Relaxed structures from a DFT study of these cases:
- bis(cyclopentadienyl)ruthenium adsorbed on a full inhibitor layer of butanethiol (bound by BuSH → C4H9S* + ½ H2; 6.1 per nm²) on bare Cu(111)
- the reaction RuCp2 → C10H9Ru* + H* (by C-H scission; RuCp2 = bis(cyclopentadienyl)ruthenium) at a full inhibitor layer of butanethiol (bound by BuSH → C4H9S* + ½ H2; 6.1 per nm²) on bare Cu(111)
- the reaction [C4H9S]* + RuCp2 → C5H5* + [C4H9S]Ru(C5H5) (RuCp2 = bis(cyclopentadienyl)ruthenium) at a full inhibitor layer of butanethiol (bound by BuSH → C4H9S* + ½ H2; 6.1 per nm²) on bare Cu(111)
- bis(cyclopentadienyl)ruthenium adsorbed on a full inhibitor layer of butanethiol (bound by BuSH → C4H9S* + ½ H2; 6.1 per nm²), less one molecule per cell, on bare Cu(111)
- the reaction RuCp2 → C10H9Ru* + H* (by C-H scission; RuCp2 = bis(cyclopentadienyl)ruthenium) at a full inhibitor layer of butanethiol (bound by BuSH → C4H9S* + ½ H2; 6.1 per nm²), less one molecule per cell, on bare Cu(111)
- the reaction [C4H9S]* + RuCp2 → C5H5* + [C4H9S]Ru(C5H5) (RuCp2 = bis(cyclopentadienyl)ruthenium) at a full inhibitor layer of butanethiol (bound by BuSH → C4H9S* + ½ H2; 6.1 per nm²), less one molecule per cell, on bare Cu(111)

They can include metastable forms and reference structures, such as a clean host or a free molecule. Learned potentials proposed many of the starting structures, and made any amorphous part.

A slab (C42Cu108H82RuS8), relaxed in r2SCAN+rVV10 with the first 54 atoms held:
241
Lattice="13.0813 0 0 -6.5407 11.3288 0 0 0 32.5" pbc="T T F"
Cu 2.907 0 6
Cu 7.267 0 6
Cu 11.628 0 6
Cu 0.727 1.259 6
Cu 5.087 1.259 6
Cu 9.448 1.259 6
Cu -1.454 2.518 6
Cu 2.907 2.518 6
Cu 7.267 2.518 6
Cu 0.727 3.776 6
Cu 5.087 3.776 6
Cu 9.448 3.776 6
Cu -1.454 5.035 6
Cu 2.907 5.035 6
Cu 7.267 5.035 6
Cu -3.634 6.294 6
Cu 0.727 6.294 6
Cu 5.087 6.294 6
Cu -1.454 7.553 6
Cu 2.907 7.553 6
Cu 7.267 7.553 6
Cu -3.634 8.811 6
Cu 0.727 8.811 6
Cu 5.087 8.811 6
Cu -5.814 10.07 6
Cu -1.453 10.07 6
Cu 2.907 10.07 6
Cu 1.454 0 8.056
Cu 5.814 0 8.056
Cu 10.174 0 8.056
Cu -0.727 1.259 8.056
Cu 3.634 1.259 8.056
Cu 7.994 1.259 8.056
Cu 1.454 2.518 8.056
Cu 5.814 2.518 8.056
Cu 10.174 2.518 8.056
Cu -0.727 3.776 8.056
Cu 3.634 3.776 8.056
Cu 7.994 3.776 8.056
Cu -2.907 5.035 8.056
Cu 1.454 5.035 8.056
Cu 5.814 5.035 8.056
Cu -0.727 6.294 8.056
Cu 3.634 6.294 8.056
Cu 7.994 6.294 8.056
Cu -2.907 7.553 8.056
Cu 1.454 7.553 8.056
Cu 5.814 7.553 8.056
Cu -5.087 8.811 8.056
Cu -0.727 8.811 8.056
Cu 3.634 8.811 8.056
Cu -2.907 10.07 8.056
Cu 1.454 10.07 8.056
Cu 5.814 10.07 8.056
Cu 2.162 1.249 10.124
Cu 6.543 1.243 10.127
Cu 10.89 1.249 10.134
Cu -0.008 2.507 10.07
Cu 4.353 2.492 10.083
Cu 8.731 2.53 10.103
Cu 2.196 3.739 10.101
Cu 6.533 3.763 10.097
Cu 10.899 3.762 10.104
Cu -0.019 5.024 10.095
Cu 4.362 5.028 10.09
Cu 8.698 5.024 10.102
Cu -2.195 6.277 10.098
Cu 2.182 6.291 10.082
Cu 6.534 6.293 10.11
Cu 4.368 7.527 10.11
Cu 8.708 7.538 10.086
Cu -0.005 7.552 10.083
Cu -2.195 8.806 10.118
Cu 2.172 8.809 10.14
Cu 6.523 8.808 10.13
Cu -4.369 10.061 10.076
Cu 0.005 10.067 10.126
Cu 4.356 10.07 10.105
Cu -2.172 11.303 10.102
Cu 2.184 11.313 10.116
Cu 6.537 11.313 10.101
Cu 5.124 1.252 12.133
Cu -1.422 2.578 12.135
Cu 7.277 2.588 12.118
Cu 5.033 3.725 12.087
Cu 0.767 3.785 12.088
Cu 2.893 5.011 12.098
Cu 7.292 5.037 12.146
Cu 0.748 6.274 12.095
Cu 9.393 6.335 12.111
Cu -1.468 7.491 12.091
Cu 2.9 7.463 12.133
Cu 7.24 7.515 12.144
Cu -3.64 8.808 12.136
Cu 5.091 8.781 12.148
Cu -5.814 10.125 12.145
Cu -3.657 11.292 12.086
Cu 0.714 1.286 12.152
Cu 9.467 1.297 12.151
Cu 2.885 2.527 12.219
Cu 9.485 3.812 12.172
Cu -1.36 5.018 12.169
Cu 5.074 6.263 12.202
Cu 0.751 8.771 12.183
Cu -1.472 10.083 12.177
Cu 2.91 10.102 12.175
Cu 0.736 11.279 12.181
Cu 5.087 11.278 12.155
S 3.769 1.245 13.934
S 7.999 1.249 13.913
S 12.228 1.243 13.928
S 5.942 4.996 13.938
S -2.848 5.229 13.903
S 7.946 8.847 13.91
S -0.708 8.892 13.933
S 3.675 8.863 13.935
H 2.455 3.269 15.146
C 2.584 5.501 15.147
H 3.645 5.686 15.09
H -0.663 6.316 15.125
C 1.559 6.494 15.139
H 1.719 7.558 15.099
H 1.144 1.736 15.197
H -0.226 3.664 15.151
C 1.951 4.22 15.177
C 0.536 4.426 15.183
C 0.299 5.832 15.159
H 0.714 0.028 15.273
C 0.319 1.044 15.349
H 9.983 1.305 15.281
H 5.709 1.743 15.279
H -3.319 8.106 15.303
H 5.666 8.914 15.294
H -3.425 9.879 15.255
C 9.01 0.829 15.408
C 4.642 1.934 15.417
H 4.499 3.016 15.392
H 10.372 3.381 15.423
H 8.731 4.05 15.36
C 9.791 4.307 15.442
H 7.464 6.146 15.398
C -4.002 8.957 15.376
C 4.66 9.312 15.437
C -0.054 9.739 15.448
H 1.034 9.752 15.351
H 4.734 10.401 15.424
H -0.415 10.768 15.387
H 2.619 11.077 15.366
C 6.399 5.914 15.482
H 5.844 6.854 15.474
H -0.889 2.271 16.644
H 9.544 6.081 16.633
H 4.321 0.24 16.695
H 7.336 0.792 16.746
C -0.406 1.286 16.66
C 4.088 1.311 16.682
C 8.324 1.255 16.689
H 2.996 1.382 16.676
H 8.156 2.336 16.676
H 6.604 4.122 16.65
H 5.011 4.851 16.733
C 6.082 5.084 16.715
C 10.091 5.131 16.687
H -1.924 5.38 16.723
H 3.934 7.709 16.702
H 7.659 8.035 16.693
C 4.018 8.804 16.72
C -4.814 8.943 16.66
H -1.584 8.936 16.719
C -0.499 9.058 16.734
H -5.519 9.78 16.653
H 11.87 0.554 16.76
H -0.068 8.053 16.791
H 2.988 9.177 16.792
Ru 1.403 5.341 16.974
H 1.158 0.33 17.799
H 1.193 2.082 17.818
H -0.473 10.902 17.82
C 9.142 0.869 17.918
C 0.522 1.22 17.868
H 10.124 1.345 17.86
C 4.623 1.988 17.941
H 5.718 1.991 17.926
H 4.32 3.039 17.916
H 8.648 4.069 17.859
H 7.506 6.136 17.934
H -3.253 8.175 17.923
H 5.833 8.838 17.862
C -3.95 9.02 17.915
C 4.83 9.263 17.93
H -3.333 9.924 17.87
H 4.965 10.345 17.861
H 2.794 11.121 17.89
H 10.276 3.454 18.015
C 9.692 4.379 17.954
C 6.465 5.803 18.006
C -0.09 9.886 17.954
H 1.001 9.983 17.968
H 5.864 6.714 18.097
H 1.804 7.732 18.561
C 0.328 6.052 18.715
H -0.622 6.557 18.651
C 1.613 6.676 18.666
C 0.524 4.645 18.849
C 2.602 5.652 18.767
H 3.669 5.801 18.757
H -0.255 3.905 18.924
C 1.931 4.397 18.885
H 2.405 3.438 19.011
C -0.223 1.208 19.199
C 8.475 1.233 19.237
C 4.127 1.333 19.224
H -0.974 2.001 19.245
H 6.91 4.046 19.201
C 9.863 5.173 19.242
H 9.335 6.129 19.194
C -4.758 9.025 19.207
H 4.472 0.3 19.3
H 7.494 0.763 19.33
H 3.034 1.308 19.259
H 8.332 2.313 19.32
C 6.299 4.95 19.258
H 7.713 8.122 19.297
C 4.227 8.931 19.286
H -1.647 9.204 19.312
C -0.567 9.367 19.306
H -5.433 9.883 19.25
H 12.331 0.264 19.352
H 5.266 4.626 19.395
H -2.169 5.384 19.448
H 4.121 7.855 19.434
H 3.235 9.378 19.404
H -0.089 8.43 19.582
H 0.458 1.348 20.042
H 9.081 0.914 20.088
H 4.48 1.868 20.109
H 9.467 4.62 20.097
H -4.104 9.073 20.081
H 4.856 9.313 20.094
H -0.338 10.089 20.094
H 6.598 5.5 20.153

A slab (C42Cu108H82RuS8), relaxed in r2SCAN+rVV10 with the first 54 atoms held:
241
Lattice="13.0813 0 0 -6.5407 11.3288 0 0 0 32.5" pbc="T T F"
Cu 2.907 0 6
Cu 7.267 0 6
Cu 11.628 0 6
Cu 0.727 1.259 6
Cu 5.087 1.259 6
Cu 9.448 1.259 6
Cu -1.454 2.518 6
Cu 2.907 2.518 6
Cu 7.267 2.518 6
Cu 0.727 3.776 6
Cu 5.087 3.776 6
Cu 9.448 3.776 6
Cu -1.454 5.035 6
Cu 2.907 5.035 6
Cu 7.267 5.035 6
Cu -3.634 6.294 6
Cu 0.727 6.294 6
Cu 5.087 6.294 6
Cu -1.454 7.553 6
Cu 2.907 7.553 6
Cu 7.267 7.553 6
Cu -3.634 8.811 6
Cu 0.727 8.811 6
Cu 5.087 8.811 6
Cu -5.814 10.07 6
Cu -1.453 10.07 6
Cu 2.907 10.07 6
Cu 1.454 0 8.056
Cu 5.814 0 8.056
Cu 10.174 0 8.056
Cu -0.727 1.259 8.056
Cu 3.634 1.259 8.056
Cu 7.994 1.259 8.056
Cu 1.454 2.518 8.056
Cu 5.814 2.518 8.056
Cu 10.174 2.518 8.056
Cu -0.727 3.776 8.056
Cu 3.634 3.776 8.056
Cu 7.994 3.776 8.056
Cu -2.907 5.035 8.056
Cu 1.454 5.035 8.056
Cu 5.814 5.035 8.056
Cu -0.727 6.294 8.056
Cu 3.634 6.294 8.056
Cu 7.994 6.294 8.056
Cu -2.907 7.553 8.056
Cu 1.454 7.553 8.056
Cu 5.814 7.553 8.056
Cu -5.087 8.811 8.056
Cu -0.727 8.811 8.056
Cu 3.634 8.811 8.056
Cu -2.907 10.07 8.056
Cu 1.454 10.07 8.056
Cu 5.814 10.07 8.056
Cu 2.158 1.243 10.103
Cu 6.537 1.244 10.127
Cu 10.887 1.249 10.132
Cu -0.01 2.532 10.119
Cu 4.346 2.504 10.107
Cu 8.729 2.529 10.105
Cu 2.163 3.746 10.147
Cu 6.537 3.754 10.082
Cu 10.899 3.76 10.116
Cu 4.35 5.014 10.117
Cu 8.706 5.019 10.11
Cu -2.18 6.273 10.089
Cu 2.18 6.285 10.121
Cu 6.533 6.288 10.087
Cu 0.004 7.526 10.096
Cu 4.357 7.534 10.087
Cu 8.713 7.539 10.074
Cu -2.19 8.805 10.111
Cu 2.169 8.804 10.126
Cu 6.525 8.798 10.118
Cu -4.37 10.057 10.074
Cu 0.002 10.067 10.116
Cu 4.357 10.072 10.079
Cu -2.179 11.312 10.101
Cu 2.174 11.321 10.098
Cu 6.543 11.32 10.102
Cu -0.002 4.996 10.158
Cu 5.135 1.244 12.147
Cu 7.285 2.56 12.12
Cu 5.09 3.702 12.129
Cu 2.933 5.012 12.128
Cu 7.276 5.027 12.115
Cu 5.087 6.331 12.128
Cu 9.418 6.333 12.088
Cu -1.47 7.499 12.088
Cu 7.262 7.501 12.134
Cu -3.632 8.8 12.128
Cu 5.102 8.804 12.118
Cu -5.812 10.106 12.136
Cu 2.911 10.132 12.111
Cu -3.667 11.27 12.082
Cu 5.096 11.271 12.136
Cu 0.702 1.253 12.171
Cu 9.445 1.278 12.157
Cu 2.946 2.448 12.21
Cu 11.603 2.554 12.159
Cu 9.444 3.781 12.194
Cu -1.421 5.022 12.175
Cu 0.74 6.26 12.152
Cu 2.918 7.508 12.161
Cu 0.757 8.773 12.158
Cu -1.479 10.105 12.154
Cu 0.735 11.273 12.187
Cu 0.7 3.772 12.425
H 1.513 2.443 13.02
S 7.989 1.249 13.949
S 12.146 1.193 13.938
S 5.845 5.008 13.87
S -2.873 5.079 13.921
S 7.969 8.79 13.894
S -0.714 8.935 13.886
S 3.67 8.916 13.888
S 3.915 1.082 14.009
C 1.11 4.764 14.092
H 3.201 3.948 14.286
C 2.525 4.78 14.431
C 0.617 6.018 14.615
H -0.417 6.328 14.6
C 2.884 6.03 15.025
H 0.907 0.181 15.131
C 1.694 6.799 15.142
H -3.255 7.963 15.197
H 5.459 7.966 15.186
C 0.273 1.049 15.335
H 9.991 1.404 15.284
H 0.89 1.955 15.323
H 7.645 5.745 15.264
H 3.883 6.328 15.287
H -3.445 9.725 15.338
H 1.06 9.711 15.314
H 5.427 9.724 15.297
H 2.746 11.127 15.348
C 9.054 0.864 15.415
H 5.718 1.929 15.369
H 7.419 3.99 15.357
C 6.901 4.953 15.38
C -3.977 8.768 15.356
C 4.805 8.827 15.352
C -0.028 9.716 15.413
H -0.361 10.756 15.388
C 4.637 1.861 15.523
H -1.473 3.92 15.499
C 10.576 4.277 15.55
H 1.631 7.801 15.525
H 4.228 2.871 15.594
H 9.9 3.423 15.62
Ru 1.555 5.087 16.388
H 11.829 0.119 16.541
C -0.504 0.913 16.635
H 5.251 4.392 16.642
C 6.064 5.123 16.639
H 9.421 5.783 16.562
H 5.588 6.11 16.633
H 7.796 7.604 16.597
H -0.278 7.914 16.575
C -4.795 8.585 16.62
H 7.477 9.319 16.624
H 4.624 0.03 16.665
C 8.351 1.227 16.708
H 8.076 2.288 16.686
C -2.724 5.237 16.709
H -1.925 5.988 16.71
H 3.458 7.819 16.711
C 4.052 8.734 16.67
C -0.503 8.983 16.657
H -1.591 9.062 16.719
H 3.342 9.565 16.742
H 7.412 0.673 16.775
H 3.184 1 16.842
C 4.276 1.064 16.764
H 12.004 1.833 16.79
H -5.682 10.985 17.721
C 0.385 0.634 17.843
H 7.735 5.704 17.829
H 5.717 7.948 17.78
H 5.58 9.682 17.846
C 9.21 0.951 17.94
H 1.206 1.35 17.863
H 10.131 1.535 17.87
H 2.61 2.782 17.879
H -0.056 3.122 17.896
H 7.402 3.991 17.867
C 6.924 4.975 17.888
H -3.176 7.962 17.888
C -3.967 8.719 17.894
C 4.992 8.763 17.871
H 1.214 9.429 17.877
C 0.124 9.536 17.934
H -3.46 9.692 17.888
H 2.981 11.231 17.936
H 5.953 1.638 17.987
C 4.862 1.679 18.034
C 2.09 3.713 18.012
H 9.484 3.762 17.988
C 0.677 3.896 18.016
C 10.304 4.483 18.038
H -0.07 10.611 17.992
H 4.614 2.744 18.068
H -1.871 3.886 18.151
C 2.7 4.985 18.223
C 0.41 5.281 18.226
H 3.757 5.189 18.26
H -0.557 5.743 18.294
C 1.66 5.954 18.355
H 1.795 7.014 18.51
C -0.362 0.688 19.171
C 6.195 5.146 19.214
H 7.742 7.644 19.195
H -0.204 7.796 19.197
C -4.788 8.588 19.171
C 4.267 8.65 19.204
C -0.4 8.869 19.199
H 5.346 11.31 19.194
C 4.369 0.998 19.303
C 8.51 1.265 19.256
H 8.181 2.307 19.294
C -2.963 5.359 19.272
H 9.166 5.887 19.251
H 5.672 6.104 19.266
H 3.754 7.691 19.297
H -1.48 9.003 19.295
H 3.516 9.438 19.318
H 7.56 9.392 19.258
H -1.917 11.264 19.303
H 7.628 0.637 19.401
H 3.282 1.074 19.395
H -0.778 1.683 19.352
H 5.461 4.354 19.377
H -2.182 6.117 19.364
H 0.299 0.455 20.008
H 6.9 5.111 20.048
H 4.963 8.733 20.042
H 9.179 1.1 20.104
H -4.149 8.621 20.056
H 0.068 9.289 20.093
H 4.81 1.446 20.196
H 10.143 4.755 20.182

A slab (C42Cu108H82RuS8), relaxed in r2SCAN+rVV10 with the first 54 atoms held:
241
Lattice="13.0813 0 0 -6.5407 11.3288 0 0 0 32.5" pbc="T T F"
Cu 2.907 0 6
Cu 7.267 0 6
Cu 11.628 0 6
Cu 0.727 1.259 6
Cu 5.087 1.259 6
Cu 9.448 1.259 6
Cu -1.454 2.518 6
Cu 2.907 2.518 6
Cu 7.267 2.518 6
Cu 0.727 3.776 6
Cu 5.087 3.776 6
Cu 9.448 3.776 6
Cu -1.454 5.035 6
Cu 2.907 5.035 6
Cu 7.267 5.035 6
Cu -3.634 6.294 6
Cu 0.727 6.294 6
Cu 5.087 6.294 6
Cu -1.454 7.553 6
Cu 2.907 7.553 6
Cu 7.267 7.553 6
Cu -3.634 8.811 6
Cu 0.727 8.811 6
Cu 5.087 8.811 6
Cu -5.814 10.07 6
Cu -1.453 10.07 6
Cu 2.907 10.07 6
Cu 1.454 0 8.056
Cu 5.814 0 8.056
Cu 10.174 0 8.056
Cu -0.727 1.259 8.056
Cu 3.634 1.259 8.056
Cu 7.994 1.259 8.056
Cu 1.454 2.518 8.056
Cu 5.814 2.518 8.056
Cu 10.174 2.518 8.056
Cu -0.727 3.776 8.056
Cu 3.634 3.776 8.056
Cu 7.994 3.776 8.056
Cu -2.907 5.035 8.056
Cu 1.454 5.035 8.056
Cu 5.814 5.035 8.056
Cu -0.727 6.294 8.056
Cu 3.634 6.294 8.056
Cu 7.994 6.294 8.056
Cu -2.907 7.553 8.056
Cu 1.454 7.553 8.056
Cu 5.814 7.553 8.056
Cu -5.087 8.811 8.056
Cu -0.727 8.811 8.056
Cu 3.634 8.811 8.056
Cu -2.907 10.07 8.056
Cu 1.454 10.07 8.056
Cu 5.814 10.07 8.056
Cu 2.16 1.244 10.103
Cu 6.539 1.245 10.127
Cu 10.887 1.251 10.131
Cu -0.009 2.533 10.118
Cu 4.348 2.507 10.107
Cu 8.73 2.532 10.105
Cu 2.164 3.748 10.147
Cu 6.537 3.755 10.083
Cu 10.9 3.762 10.116
Cu 4.348 5.014 10.119
Cu 8.705 5.021 10.108
Cu -2.18 6.275 10.088
Cu 2.179 6.286 10.124
Cu 6.533 6.289 10.086
Cu 0.006 7.526 10.099
Cu 4.356 7.536 10.085
Cu 8.714 7.541 10.073
Cu -2.189 8.807 10.112
Cu 2.169 8.806 10.126
Cu 6.526 8.8 10.116
Cu -4.369 10.059 10.073
Cu 0.003 10.069 10.117
Cu 4.357 10.073 10.078
Cu -2.177 11.313 10.1
Cu 2.175 11.323 10.098
Cu 6.544 11.322 10.101
Cu -0.001 4.998 10.159
Cu 5.136 1.245 12.144
Cu 7.286 2.56 12.12
Cu 5.091 3.705 12.135
Cu 2.932 5.013 12.133
Cu 7.276 5.028 12.114
Cu 5.085 6.333 12.123
Cu 9.414 6.335 12.086
Cu -1.469 7.5 12.088
Cu 7.26 7.502 12.13
Cu -3.631 8.8 12.128
Cu 5.104 8.807 12.114
Cu -5.81 10.108 12.135
Cu 2.911 10.137 12.111
Cu -3.662 11.27 12.082
Cu 5.097 11.273 12.134
Cu 0.706 1.254 12.167
Cu 9.447 1.283 12.156
Cu 2.947 2.454 12.206
Cu 11.604 2.555 12.157
Cu 9.446 3.787 12.195
Cu -1.421 5.022 12.172
Cu 0.74 6.26 12.159
Cu 2.918 7.511 12.158
Cu 0.757 8.776 12.161
Cu -1.477 10.105 12.155
Cu 0.736 11.278 12.191
Cu 0.7 3.772 12.426
H 1.515 2.443 13.017
S 12.155 1.194 13.935
S 5.848 5.008 13.87
S -2.869 5.099 13.919
S 7.967 8.792 13.891
S -0.711 8.942 13.891
S 3.675 8.922 13.883
S 3.908 1.1 14.004
S 8.005 1.25 13.954
C 1.115 4.767 14.09
H 3.203 3.946 14.299
C 2.53 4.783 14.431
C 0.623 6.026 14.6
H -0.411 6.336 14.586
C 2.89 6.037 15.017
H 0.919 0.182 15.123
C 1.7 6.809 15.124
H -3.255 7.974 15.195
H 5.464 7.988 15.191
C 0.289 1.053 15.327
H 10.008 1.423 15.284
H 0.909 1.956 15.308
H 7.684 5.634 15.274
H 3.889 6.335 15.279
H -3.462 9.732 15.346
H 1.052 9.735 15.326
H 5.413 9.745 15.304
H 2.79 11.133 15.331
C 9.081 0.865 15.413
H 5.761 1.845 15.358
H 7.341 3.898 15.371
C 6.888 4.894 15.388
C -3.985 8.771 15.356
C 4.801 8.842 15.354
C -0.038 9.729 15.422
H -0.381 10.764 15.399
C 4.678 1.844 15.511
H -1.532 3.88 15.502
C 10.532 4.281 15.548
H 1.637 7.815 15.498
H 4.334 2.879 15.57
H 9.82 3.456 15.614
Ru 1.555 5.106 16.382
H 11.851 0.131 16.546
C -0.48 0.924 16.632
H 5.194 4.455 16.641
C 6.059 5.124 16.641
H 9.427 5.817 16.569
H 5.654 6.143 16.631
H 7.8 7.585 16.591
H -0.259 7.924 16.587
C -4.804 8.572 16.617
H 7.458 9.297 16.623
H 4.567 0.029 16.671
C 8.38 1.202 16.714
H 8.074 2.255 16.699
C -2.731 5.248 16.707
H -1.915 5.978 16.7
H 3.462 7.815 16.709
C 4.042 8.741 16.668
H -1.598 9.045 16.715
C -0.509 8.989 16.663
H 3.317 9.559 16.736
H 7.459 0.621 16.79
H 3.174 1.069 16.825
C 4.268 1.079 16.757
H -1.05 1.846 16.788
H -5.647 10.999 17.709
C 0.418 0.648 17.834
H 1.237 1.367 17.846
H 7.762 5.587 17.835
H 5.711 7.979 17.786
H 5.554 9.711 17.846
C 9.258 0.949 17.937
H 10.157 1.565 17.863
H 2.633 2.827 17.886
H -0.039 3.136 17.89
H 7.306 3.902 17.879
C 6.9 4.918 17.894
H -3.184 7.963 17.889
C -3.98 8.714 17.893
C 4.977 8.785 17.872
H 1.185 9.478 17.902
C 0.092 9.56 17.946
H -3.48 9.69 17.887
H 3.065 11.24 17.925
H 5.961 1.599 17.982
C 4.872 1.679 18.026
C 2.101 3.752 18.016
H 9.465 3.783 17.99
C 0.685 3.917 18.014
C 10.292 4.495 18.038
H -0.127 10.63 17.998
H 4.662 2.753 18.055
H -1.888 3.889 18.149
C 2.695 5.032 18.222
C 0.402 5.3 18.217
H 3.748 5.25 18.259
H -0.57 5.751 18.278
C 1.643 5.989 18.346
H 1.766 7.051 18.495
C -0.318 0.703 19.168
C 6.183 5.147 19.217
H 7.73 7.632 19.188
H -0.216 7.817 19.212
C -4.805 8.578 19.167
C 4.251 8.668 19.205
C -0.431 8.886 19.208
H 5.397 11.317 19.204
C 4.354 1.02 19.297
C 8.556 1.233 19.259
H -0.742 1.694 19.347
H 8.197 2.266 19.305
C -2.964 5.373 19.272
H 9.169 5.909 19.252
H 5.713 6.133 19.256
H 3.749 7.702 19.3
H -1.514 9.002 19.293
H 3.49 9.447 19.316
H 7.54 9.38 19.252
H -1.97 11.278 19.301
H 7.693 0.579 19.403
H 3.27 1.133 19.387
H 5.405 4.4 19.391
H -2.178 6.127 19.361
H 0.354 0.48 20
H 4.945 8.762 20.043
H 9.233 1.082 20.103
H 6.884 5.084 20.053
H -4.169 8.613 20.055
H 0.02 9.317 20.105
H 4.809 1.455 20.189
H 10.14 4.771 20.182

A slab (C33Cu108H68S7), relaxed in r2SCAN+rVV10 with the first 54 atoms held:
216
Lattice="13.0813 0 0 -6.5407 11.3288 0 0 0 32.5" pbc="T T F"
Cu 2.907 0 6
Cu 7.267 0 6
Cu 11.628 0 6
Cu 0.727 1.259 6
Cu 5.087 1.259 6
Cu 9.448 1.259 6
Cu -1.454 2.518 6
Cu 2.907 2.518 6
Cu 7.267 2.518 6
Cu 0.727 3.776 6
Cu 5.087 3.776 6
Cu 9.448 3.776 6
Cu -1.454 5.035 6
Cu 2.907 5.035 6
Cu 7.267 5.035 6
Cu -3.634 6.294 6
Cu 0.727 6.294 6
Cu 5.087 6.294 6
Cu -1.454 7.553 6
Cu 2.907 7.553 6
Cu 7.267 7.553 6
Cu -3.634 8.811 6
Cu 0.727 8.811 6
Cu 5.087 8.811 6
Cu -5.814 10.07 6
Cu -1.453 10.07 6
Cu 2.907 10.07 6
Cu 1.454 0 8.056
Cu 5.814 0 8.056
Cu 10.174 0 8.056
Cu -0.727 1.259 8.056
Cu 3.634 1.259 8.056
Cu 7.994 1.259 8.056
Cu 1.454 2.518 8.056
Cu 5.814 2.518 8.056
Cu 10.174 2.518 8.056
Cu -0.727 3.776 8.056
Cu 3.634 3.776 8.056
Cu 7.994 3.776 8.056
Cu -2.907 5.035 8.056
Cu 1.454 5.035 8.056
Cu 5.814 5.035 8.056
Cu -0.727 6.294 8.056
Cu 3.634 6.294 8.056
Cu 7.994 6.294 8.056
Cu -2.907 7.553 8.056
Cu 1.454 7.553 8.056
Cu 5.814 7.553 8.056
Cu -5.087 8.811 8.056
Cu -0.727 8.811 8.056
Cu 3.634 8.811 8.056
Cu -2.907 10.07 8.056
Cu 1.454 10.07 8.056
Cu 5.814 10.07 8.056
Cu 6.527 1.246 10.144
Cu 2.168 1.264 10.131
Cu 10.886 1.263 10.142
Cu -0.004 2.51 10.081
Cu 4.358 2.5 10.099
Cu 8.71 2.508 10.094
Cu -2.17 3.758 10.091
Cu 2.199 3.775 10.121
Cu 6.541 3.757 10.095
Cu -0.024 5.037 10.118
Cu 4.354 5.027 10.121
Cu 8.726 5.02 10.104
Cu -2.183 6.299 10.094
Cu 2.17 6.302 10.141
Cu 6.542 6.3 10.09
Cu -0.02 7.521 10.119
Cu 8.72 7.545 10.126
Cu 4.36 7.552 10.142
Cu -2.196 8.795 10.08
Cu 2.184 8.785 10.085
Cu 6.533 8.799 10.083
Cu -4.372 10.067 10.126
Cu -0.004 10.053 10.116
Cu 4.368 10.075 10.094
Cu -2.191 11.311 10.089
Cu 2.162 11.319 10.065
Cu 6.538 11.321 10.101
Cu 9.425 1.203 12.149
Cu 5.072 3.701 12.109
Cu 9.46 3.665 12.099
Cu 0.715 3.79 12.075
Cu -1.496 5.037 12.15
Cu 7.322 5.038 12.094
Cu 5.102 6.342 12.135
Cu -3.629 6.35 12.139
Cu 0.76 8.763 12.098
Cu -1.447 10.04 12.115
Cu 2.911 10.064 12.059
Cu 7.248 10.071 12.147
Cu -3.65 11.308 12.139
Cu 5.055 11.313 12.15
Cu 5.087 1.202 12.163
Cu 0.734 1.259 12.163
Cu 7.259 2.537 12.167
Cu -1.436 2.555 12.174
Cu 2.877 2.588 12.186
Cu 2.893 5.073 12.183
Cu 0.665 6.267 12.201
Cu -1.443 7.593 12.167
Cu 2.944 7.603 12.214
Cu 7.314 7.567 12.15
Cu -3.632 8.875 12.175
Cu 5.074 8.88 12.162
Cu 0.719 11.204 12.175
S 5.913 4.994 13.827
S 7.92 1.231 13.924
S 9.934 4.961 13.876
S -0.665 1.403 13.971
S 3.672 1.395 13.953
S 6.477 8.628 13.977
S -2.525 8.371 14.075
C 2.642 5.629 14.337
C 1.219 5.742 14.357
C 3.174 6.956 14.374
C 0.88 7.119 14.367
C 2.095 7.872 14.384
H 0.533 4.924 14.521
H 4.209 7.215 14.544
H -0.11 7.524 14.503
H 3.2 4.727 14.561
H 2.169 8.938 14.564
H -4.842 10.121 14.746
H -0.799 9.96 14.795
H 5.273 2.784 15.105
H 9.646 2.359 15.159
H 0.728 2.96 15.21
H -1.389 5.935 15.186
H 7.577 6.045 15.186
C -1.736 9.585 15.222
C 7.31 9.746 15.186
H 9.8 0.602 15.305
C 9.094 1.434 15.346
H -1.422 4.158 15.338
C -2.03 5.067 15.34
H -2.421 10.432 15.312
H 6.627 10.585 15.328
H 1.278 1.3 15.392
C 0.393 1.938 15.4
C 4.755 1.864 15.386
C 6.85 5.257 15.393
H 5.499 1.07 15.474
H 7.393 4.325 15.573
H 5.469 6.592 16.343
H 8.246 8.162 16.281
H -0.765 8.1 16.443
C 5.928 5.618 16.54
C 7.572 9.004 16.482
H 7.639 2.328 16.648
H -1.29 2.422 16.649
H 3.244 2.851 16.559
H 5.101 4.899 16.598
C -2.826 5.211 16.622
H -3.443 6.115 16.559
C -1.507 8.897 16.561
H 7.689 0.58 16.717
C 8.323 1.471 16.65
C -0.378 1.819 16.701
C 3.947 2.015 16.658
H 9.561 4.369 16.725
H 12.366 0.784 16.83
H 3.335 1.117 16.807
H -2.435 8.405 16.874
H 6.635 8.579 16.859
H -3.975 10.35 17.145
H -0.173 10.41 17.302
C -4.899 9.914 17.541
C -1.043 9.848 17.657
H -5.575 10.754 17.732
H 9.864 2.423 17.814
H 5.421 3.134 17.765
H 0.749 3.291 17.799
C -1.919 5.286 17.847
H -1.272 6.166 17.766
H 7.492 6.384 17.802
H 9.902 0.676 17.878
H 5.558 1.402 17.944
C 9.225 1.536 17.878
H 1.387 1.669 17.918
C 0.455 2.24 17.908
C 4.833 2.219 17.885
H -1.251 4.419 17.852
C 6.675 5.658 17.869
H -1.826 10.589 17.854
H 7.152 4.686 18.049
H -3.923 8.348 18.674
H 0.153 8.432 18.776
C -4.608 9.182 18.843
H 5.299 6.991 18.881
C -0.685 9.114 18.942
C 5.764 6.014 19.035
H 3.301 3.098 19.148
H 4.959 5.281 19.14
C 8.431 1.574 19.177
C -0.28 2.034 19.226
C 4.031 2.286 19.178
H 7.775 2.448 19.21
C -2.705 5.336 19.15
H -3.371 6.202 19.177
H 7.8 0.686 19.275
H 3.48 1.355 19.342
H -1.209 2.608 19.259
H 9.753 4.445 19.266
H -1.529 8.52 19.302
H 7.557 8.771 19.274
H -0.542 0.982 19.364
H -4.153 9.84 19.586
H -0.401 9.804 19.738
H 9.088 1.614 20.048
H 4.678 2.447 20.043
H -2.042 5.398 20.016
H 6.312 6.048 19.978
H 0.331 2.341 20.077
